Relaxed structures from a DFT study of these cases:
- Si2Cl6 adsorbed on a full inhibitor layer of (dimethylamino)trimethylsilane (bound by SiMe3(NMe2) + H* → SiC3H9* + C2H7N; 2.8 per nm²) on amorphous SiO2 with 4.1 OH per nm²
- the reaction O-[C3H9Si]* + Si2Cl6 → O-Si(SiCl3)Cl2* + [C3H9Si]Cl at a full inhibitor layer of (dimethylamino)trimethylsilane (bound by SiMe3(NMe2) + H* → SiC3H9* + C2H7N; 2.8 per nm²) on amorphous SiO2 with 4.1 OH per nm²
- the reaction O-H* + Si2Cl6 → O-Si(SiCl3)Cl2* + HCl at a full inhibitor layer of (dimethylamino)trimethylsilane (bound by SiMe3(NMe2) + H* → SiC3H9* + C2H7N; 2.8 per nm²) on amorphous SiO2 with 4.1 OH per nm²
- Si2Cl6 adsorbed on a full inhibitor layer of (dimethylamino)trimethylsilane (bound by SiMe3(NMe2) + H* → SiC3H9* + C2H7N; 2.8 per nm²), less one molecule per cell, on amorphous SiO2 with 4.1 OH per nm²
- the reaction O-H* + Si2Cl6 → O-Si(SiCl3)Cl2* + HCl at a full inhibitor layer of (dimethylamino)trimethylsilane (bound by SiMe3(NMe2) + H* → SiC3H9* + C2H7N; 2.8 per nm²), less one molecule per cell, on amorphous SiO2 with 4.1 OH per nm²
- the reaction O-[C3H9Si]* + Si2Cl6 → O-Si(SiCl3)Cl2* + [C3H9Si]Cl at a full inhibitor layer of (dimethylamino)trimethylsilane (bound by SiMe3(NMe2) + H* → SiC3H9* + C2H7N; 2.8 per nm²), less one molecule per cell, on amorphous SiO2 with 4.1 OH per nm²

They can include metastable forms and reference structures, such as a clean host or a free molecule. Learned potentials proposed many of the starting structures, and made any amorphous part.

A slab (C9Cl5H35O60Si34), relaxed in r2SCAN+rVV10 with the first 34 atoms held:
143
Lattice="12.0481 0 0 -0.1842 12.0409 0 0 0 30" pbc="T T F"
H 6.495 8.504 6
H 1.397 2.37 6.221
H 5.891 4.253 6.189
H 11.44 11.547 6.235
O 0.269 11.591 6.618
O 0.771 2.226 6.933
O 8.161 3.645 7.092
H 10.633 4.226 7.212
Si 6.606 3.958 7.436
Si 6.571 8.685 7.449
Si 0.771 0.764 7.654
O 7.192 10.182 7.744
H 2.94 4.14 7.884
Si 9.444 3.98 8.027
O 5.941 2.668 8.148
O 7.549 7.546 8.092
O 5.076 8.57 8.086
O 2.237 0.405 8.21
O 6.488 5.182 8.481
O 9.145 0.083 8.704
O 11.695 0.874 8.784
O 9.067 5.368 8.81
O 3.884 10.753 8.875
O 9.703 2.679 8.951
Si 7.654 6.183 8.968
Si 7.948 10.878 9.001
Si 3.326 0.06 9.346
Si 10.2 1.178 9.301
Si 4.285 9.267 9.312
O 8.806 9.659 9.647
O 2.968 8.441 9.835
O 6.863 11.426 10.101
O 5.329 9.28 10.562
O 2.308 11.819 10.685
Si 3.005 4.313 9.333
O 2.99 5.905 9.499
O 4.468 1.168 9.662
Si 5.356 2.522 9.661
O 4.374 3.753 9.983
O 1.791 3.619 10.154
O 7.317 6.458 10.523
Si 2.832 7.037 10.612
O 6.537 2.644 10.776
O 10.353 1.108 10.904
Si 9.231 9.489 11.2
O 1.403 6.79 11.361
O 10.719 10.037 11.412
O 11.758 3.291 11.595
O 4.125 7.057 11.609
O 9.058 3.192 11.722
Si 1.328 3.344 11.684
O 9.038 7.976 11.712
Si 7.131 11.477 11.713
Si 10.465 2.378 11.917
Si 4.984 8.415 11.929
Si 7.621 2.466 11.966
Si 7.704 7.084 11.953
Si 2.014 0.333 12.12
O 7.918 0.881 12.063
O 8.226 10.375 12.084
O 2.018 1.962 12.207
O 0.311 11.914 12.333
O 6.424 7.949 12.53
O 1.768 4.586 12.666
Si 11.426 10.666 12.723
Si 1.229 6.118 12.847
O 5.932 11.206 12.768
O 4.012 9.282 12.888
O 8.066 5.964 13.048
O 0.335 9.445 13.198
O 2.768 11.671 13.237
O 10.682 1.854 13.415
O 7.146 2.866 13.461
O 11.836 5.995 13.617
O 1.968 7.26 13.757
O 10.312 11.259 13.754
Si 3.38 10.344 13.942
Si 1.173 8.596 14.288
Si 10.25 0.688 14.45
Si 5.957 11.316 14.412
H 4.452 3.33 14.463
H 5.248 4.898 14.636
Si 8.416 6.062 14.639
O 6.152 0.84 14.779
Si 7.335 1.927 14.79
O 9.755 6.97 14.832
O 8.726 1.094 14.865
H 6.651 7.394 14.851
O 2.28 9.599 14.873
Si 11.309 6.664 15.022
O 4.533 10.791 14.953
O 7.111 10.469 15.13
C 4.677 4.134 15.168
H 0.55 3.299 15.256
O 8.824 4.672 15.321
O 0.055 8.056 15.315
H 1.845 2.104 15.42
O 7.157 6.769 15.382
H 3.724 4.575 15.471
O 11.176 0.675 15.74
H 8.156 4.091 15.736
C 1.101 2.684 15.974
O 7.075 2.864 16.087
O 11.663 5.796 16.38
H 9.173 8.555 16.476
H 1.643 3.358 16.642
H 9.827 10.19 16.597
Si 5.595 3.482 16.651
H 4.398 1.303 16.801
Si 7.361 10.209 16.776
Si 11.972 1.561 16.888
H 6.026 8.102 16.988
C 9.059 9.514 16.98
Cl 2.459 6.531 17.076
H 10.311 3.366 17.237
H 5.042 9.541 17.305
H 1.228 11.69 17.275
H 8.17 0.51 17.357
H 6.626 5.594 17.446
C 6.028 9.092 17.442
C 4.594 2.145 17.468
H 6.439 0.24 17.579
Si 0.498 6.33 17.644
C 7.24 11.828 17.689
C 10.658 2.502 17.811
H 3.629 2.572 17.753
C 0.804 0.289 17.92
C 6.053 4.781 17.892
H 9.797 1.85 17.981
H 9.252 9.359 18.044
H 5.152 5.214 18.336
H 5.066 1.772 18.378
Cl 11.853 8.114 18.359
H -0.104 11.688 18.43
H 6.181 8.956 18.517
H 1.46 0.721 18.676
H 6.642 4.341 18.7
H 10.988 2.846 18.789
H 7.399 11.647 18.756
Cl 1.591 3.396 19.659
Si 0.626 5.195 19.689
Cl 10.846 4.997 20.562
Cl 1.767 6.427 20.847

A slab (C9H36O60Si32), relaxed in r2SCAN+rVV10 with the first 34 atoms held:
137
Lattice="12.0481 0 0 -0.1842 12.0409 0 0 0 27.5" pbc="T T F"
H 6.495 8.504 6
H 1.397 2.37 6.221
H 5.891 4.253 6.189
H 11.44 11.547 6.235
O 0.269 11.591 6.618
O 0.771 2.226 6.933
O 8.161 3.645 7.092
H 10.633 4.226 7.212
Si 6.606 3.958 7.436
Si 6.571 8.685 7.449
Si 0.771 0.764 7.654
O 7.192 10.182 7.743
H 2.94 4.14 7.884
Si 9.444 3.98 8.027
O 5.941 2.668 8.148
O 7.549 7.546 8.092
O 5.076 8.57 8.086
O 2.237 0.405 8.21
O 6.488 5.182 8.481
O 9.145 0.083 8.704
O 11.695 0.874 8.784
O 9.067 5.368 8.81
O 3.884 10.753 8.875
O 9.703 2.679 8.951
Si 7.654 6.183 8.968
Si 7.948 10.878 9
Si 3.326 0.06 9.347
Si 10.2 1.178 9.301
Si 4.285 9.267 9.312
O 8.806 9.659 9.647
O 2.968 8.441 9.835
O 6.863 11.426 10.101
O 5.329 9.28 10.562
O 2.308 11.819 10.685
Si 3.02 4.302 9.328
O 3.042 5.896 9.455
O 4.473 1.161 9.662
Si 5.361 2.513 9.659
O 4.381 3.74 9.993
O 1.804 3.611 10.151
O 7.295 6.471 10.509
Si 2.86 7.02 10.57
O 6.55 2.634 10.768
O 10.321 1.078 10.905
Si 9.201 9.485 11.219
O 1.408 6.773 11.252
O 11.736 3.248 11.536
O 10.672 10.035 11.522
O 4.134 7.036 11.587
Si 1.306 3.317 11.666
O 9.016 7.967 11.718
Si 7.097 11.474 11.717
O 9.05 3.169 11.814
Si 10.466 2.335 11.916
Si 7.672 7.089 11.944
Si 4.977 8.402 11.923
Si 7.587 2.441 11.992
Si 1.989 0.29 12.131
O 7.907 0.868 12.08
O 8.176 10.36 12.096
O 1.972 1.927 12.211
O 0.294 11.849 12.353
O 6.412 7.953 12.523
O 1.683 4.58 12.643
Si 1.157 6.13 12.724
O 5.867 11.252 12.743
Si 11.378 10.655 12.839
O 3.992 9.253 12.878
O 8.007 5.915 12.984
O 11.687 6.152 13.304
O 2.713 11.6 13.259
O 10.705 1.869 13.429
O 0.196 9.414 13.412
O 7.065 2.867 13.466
H 9.313 3.829 13.737
O 1.913 7.208 13.691
O 10.325 11.329 13.89
Si 3.348 10.274 13.959
Si 1.121 8.482 14.364
Si 5.915 11.34 14.391
Si 10.23 0.776 14.533
Si 8.554 5.737 14.498
O 9.279 4.274 14.592
H 5.055 4.407 14.657
O 6.116 0.853 14.804
Si 7.28 1.972 14.84
O 8.688 1.16 14.864
Si 11.291 6.481 14.879
O 9.706 6.817 14.878
O 2.279 9.475 14.887
O 4.509 10.766 14.947
O 7.123 10.509 15.028
H 6.505 5.611 15.344
O 0.091 7.777 15.403
H 3.645 4.03 15.609
O 7.37 5.97 15.564
C 4.652 4.449 15.675
H 11.159 4.455 15.684
O 11.688 5.247 15.844
O 11.091 0.949 15.856
H 4.525 5.499 15.958
H 9.45 8.801 15.979
O 7.031 2.884 16.13
H 1.663 11.796 16.302
H 9.914 10.439 16.43
H 6.471 7.85 16.526
H 1.331 2.836 16.65
Si 7.468 10.109 16.618
C 9.251 9.61 16.681
H 4.364 1.363 16.811
Si 5.683 3.471 16.918
H 0.52 10.626 16.967
C 6.326 8.739 17.139
H 5.285 9.059 17.058
C 0.98 11.603 17.132
Si 11.94 0.909 17.272
H 7.925 0.422 17.416
C 0.706 2.563 17.503
C 4.633 2.086 17.584
H -0.022 3.364 17.648
H 6.086 11.88 17.631
H 9.519 9.256 17.681
C 7.138 11.596 17.692
H 3.707 2.512 17.98
H 6.918 5.342 17.965
H 1.584 11.535 18.041
H 6.512 8.458 18.18
C 6.287 4.526 18.319
H 5.129 1.556 18.398
H 1.343 2.542 18.391
H 10.092 11.655 18.588
C 10.757 0.589 18.672
H 9.973 1.349 18.706
H 7.354 11.359 18.738
H 5.443 4.958 18.862
H 6.865 3.926 19.026
H 11.288 0.618 19.627

A slab (C9Cl6H36O60Si34), relaxed in r2SCAN+rVV10 with the first 34 atoms held:
145
Lattice="12.0481 0 0 -0.1842 12.0409 0 0 0 30" pbc="T T F"
H 6.495 8.504 6
H 1.397 2.37 6.221
H 5.891 4.253 6.189
H 11.44 11.547 6.235
O 0.269 11.591 6.618
O 0.771 2.226 6.933
O 8.161 3.645 7.092
H 10.633 4.226 7.212
Si 6.606 3.958 7.436
Si 6.571 8.685 7.449
Si 0.771 0.764 7.654
O 7.192 10.182 7.744
H 2.94 4.14 7.884
Si 9.444 3.98 8.027
O 5.941 2.668 8.148
O 7.549 7.546 8.092
O 5.076 8.57 8.086
O 2.237 0.405 8.21
O 6.488 5.182 8.481
O 9.145 0.083 8.704
O 11.695 0.874 8.784
O 9.067 5.368 8.81
O 3.884 10.753 8.875
O 9.703 2.679 8.951
Si 7.654 6.183 8.968
Si 7.948 10.878 9.001
Si 3.326 0.06 9.346
Si 10.2 1.178 9.301
Si 4.285 9.267 9.312
O 8.806 9.659 9.647
O 2.968 8.441 9.835
O 6.863 11.426 10.101
O 5.329 9.28 10.562
O 2.308 11.819 10.685
Si 3.029 4.29 9.327
O 3.083 5.887 9.433
O 4.482 1.154 9.664
Si 5.379 2.505 9.685
O 4.384 3.728 10.002
O 1.802 3.611 10.147
O 7.264 6.428 10.509
Si 2.87 7.009 10.542
O 10.297 1.063 10.904
O 6.506 2.615 10.881
O 1.407 6.743 11.183
Si 9.204 9.448 11.205
O 11.703 3.219 11.517
O 10.694 9.948 11.482
Si 1.265 3.297 11.646
O 4.131 7.045 11.572
O 8.996 7.927 11.677
Si 7.108 11.443 11.728
O 9.03 3.139 11.814
Si 10.437 2.311 11.938
Si 7.646 7.066 11.925
Si 4.963 8.41 11.915
Si 1.95 0.281 12.111
O 7.895 0.833 12.129
Si 7.598 2.415 12.08
O 8.204 10.338 12.095
O 1.938 1.916 12.209
O 0.257 11.822 12.275
O 6.413 7.986 12.489
O 1.619 4.56 12.629
Si 1.12 6.118 12.651
Si 11.423 10.575 12.776
O 5.912 11.185 12.798
O 3.999 9.258 12.892
O 7.939 5.955 13.051
H 3.977 4.886 13.21
O 11.639 6.221 13.169
O 2.633 11.567 13.247
O 0.302 9.362 13.303
O 10.726 1.785 13.425
O 7.221 2.757 13.644
O 1.928 7.144 13.626
H 5.585 4.666 13.891
O 10.397 11.196 13.877
Si 3.301 10.269 13.954
C 4.616 5.144 14.053
H 4.766 6.224 14.057
Si 1.145 8.411 14.308
Si 5.906 11.21 14.447
Si 10.408 0.647 14.538
Si 8.22 6.354 14.612
Si 11.152 6.546 14.711
O 9.65 7.114 14.681
H 6.879 8.132 14.715
O 6.323 0.684 14.945
Si 7.489 1.784 14.944
O 2.292 9.389 14.88
O 4.413 10.856 14.939
O 8.878 0.968 14.987
H 2.719 2.559 15.011
O 6.881 10.13 15.143
O 7.045 7.295 15.171
H 4.408 2.155 15.33
O 0.077 7.723 15.313
O 8.397 5.043 15.537
O 11.283 5.184 15.565
H 2.353 0.363 15.737
C 3.567 2.758 15.675
H 7.646 4.45 15.661
Si 3.898 4.577 15.66
O 11.387 0.773 15.779
H 1.54 5.311 15.765
H 10.459 4.823 15.915
O 7.34 2.707 16.291
C 2.45 5.517 16.325
H 2.638 6.592 16.328
H 1.705 10.895 16.531
H 9.304 9.699 16.627
H 3.294 2.421 16.675
C 1.765 11.975 16.654
Si 6.866 9.778 16.818
H 5.452 7.692 16.871
H 4.498 9.192 16.916
H 0.773 3.039 17.035
Si 0.296 0.63 17.13
Cl 5.382 5.026 17.074
H 8.7 8.101 17.067
C 8.569 9.167 17.238
C 5.414 8.705 17.26
H 2.679 0.126 17.446
H 7.475 0.08 17.418
H 2.268 5.205 17.357
H 5.556 11.773 17.463
C 6.547 11.377 17.689
C 0.509 2.339 17.832
Si 7.515 2.883 17.909
H 11.49 10.432 17.873
H 11.659 2.721 18.315
H 8.796 9.371 18.287
C 11.417 11.433 18.307
Cl 9.12 1.705 18.427
H 5.35 8.647 18.351
Cl 10.194 5.271 18.499
H 1.316 2.352 18.57
H 10.375 11.605 18.568
H 6.61 11.238 18.771
Cl 5.865 2.245 18.917
Si 8.301 4.784 19.085
Cl 7.242 6.51 19.203
H -0.052 11.423 19.236
Cl 8.402 4.04 20.988

A slab (C6Cl5H27O60Si33), relaxed in r2SCAN+rVV10 with the first 34 atoms held:
131
Lattice="12.0481 0 0 -0.1842 12.0409 0 0 0 30" pbc="T T F"
H 6.495 8.504 6
H 1.397 2.37 6.221
H 5.891 4.253 6.189
H 11.44 11.547 6.235
O 0.269 11.591 6.618
O 0.771 2.226 6.933
O 8.161 3.645 7.092
H 10.633 4.226 7.212
Si 6.606 3.958 7.436
Si 6.571 8.685 7.449
Si 0.771 0.764 7.654
O 7.192 10.182 7.744
H 2.94 4.14 7.884
Si 9.444 3.98 8.027
O 5.941 2.668 8.148
O 7.549 7.546 8.092
O 5.076 8.57 8.086
O 2.237 0.405 8.21
O 6.488 5.182 8.481
O 9.145 0.083 8.704
O 11.695 0.874 8.784
O 9.067 5.368 8.81
O 3.884 10.753 8.875
O 9.703 2.679 8.951
Si 7.654 6.183 8.968
Si 7.948 10.878 9.001
Si 3.326 0.06 9.346
Si 10.2 1.178 9.301
Si 4.285 9.267 9.312
O 8.806 9.659 9.647
O 2.968 8.441 9.835
O 6.863 11.426 10.101
O 5.329 9.28 10.562
O 2.308 11.819 10.685
Si 3.01 4.303 9.326
O 3.05 5.898 9.455
O 4.475 1.158 9.662
Si 5.357 2.516 9.661
O 4.367 3.735 9.992
O 1.785 3.625 10.143
O 7.306 6.448 10.521
Si 2.865 7.021 10.568
O 6.528 2.651 10.786
O 10.335 1.098 10.901
Si 9.178 9.471 11.223
O 1.419 6.781 11.257
O 10.655 10.009 11.504
O 11.721 3.281 11.554
O 4.13 7.046 11.596
Si 1.287 3.328 11.659
O 9.001 7.955 11.736
Si 7.099 11.489 11.721
O 9.042 3.183 11.768
Si 10.45 2.359 11.922
Si 4.981 8.404 11.926
O 7.93 0.879 12.029
Si 7.604 2.455 11.976
Si 7.673 7.057 11.965
Si 1.957 0.304 12.102
O 8.156 10.351 12.105
O 1.949 1.934 12.194
O 0.267 11.847 12.289
O 6.411 7.938 12.527
O 1.694 4.576 12.641
Si 1.173 6.123 12.721
Si 11.421 10.611 12.788
O 5.889 11.327 12.795
O 4.029 9.273 12.903
O 7.981 5.902 13.041
O 2.662 11.591 13.221
O 11.695 6.169 13.269
O 0.299 9.379 13.28
O 10.73 1.807 13.402
O 7.093 2.809 13.483
O 1.937 7.177 13.711
Si 3.313 10.296 13.939
O 10.432 11.234 13.925
Si 1.139 8.472 14.326
Si 5.861 11.368 14.444
Si 10.287 0.697 14.491
Si 8.564 5.669 14.534
O 8.703 0.949 14.731
O 9.335 4.236 14.686
Si 7.378 1.865 14.78
Si 11.295 6.508 14.835
O 9.706 6.797 14.821
O 6.142 0.858 14.949
O 2.269 9.48 14.885
O 4.409 10.879 14.944
H 5.723 7.698 14.973
H 2.054 0.824 15.071
O 6.942 10.418 15.148
H 1.597 2.511 15.328
O 0.051 7.837 15.347
H 8.993 3.748 15.448
H 11.306 4.472 15.615
O 7.409 5.675 15.66
H 6.726 6.352 15.659
C 1.79 1.559 15.831
O 11.766 5.298 15.806
O 11.037 0.974 15.869
C 5.528 8.076 15.982
H 4.509 8.467 15.968
O 7.451 2.803 16.118
H 8.975 8.519 16.191
H 2.674 1.696 16.461
Si 6.702 9.448 16.493
H 5.518 7.254 16.703
Si 0.33 1.026 16.847
H 0.454 10.613 16.765
C 8.391 8.911 17.023
H 8.926 9.776 17.427
H 4.867 10.736 17.557
C 0.37 11.363 17.556
Si 7.237 2.627 17.715
H -0.043 3.294 17.768
H 8.352 8.146 17.801
C 5.845 10.363 17.868
Cl 5.297 2.184 18.136
C 0.02 2.284 18.179
Cl 9.611 5.273 18.219
H 11.567 11.086 18.184
H 1.272 11.298 18.168
H 6.428 11.199 18.251
Cl 8.447 1.109 18.358
H 11.151 2.087 18.737
H 5.685 9.67 18.701
H 0.849 2.28 18.892
Si 7.867 4.512 18.939
Cl 6.418 5.943 18.973
Cl 8.163 3.888 20.856
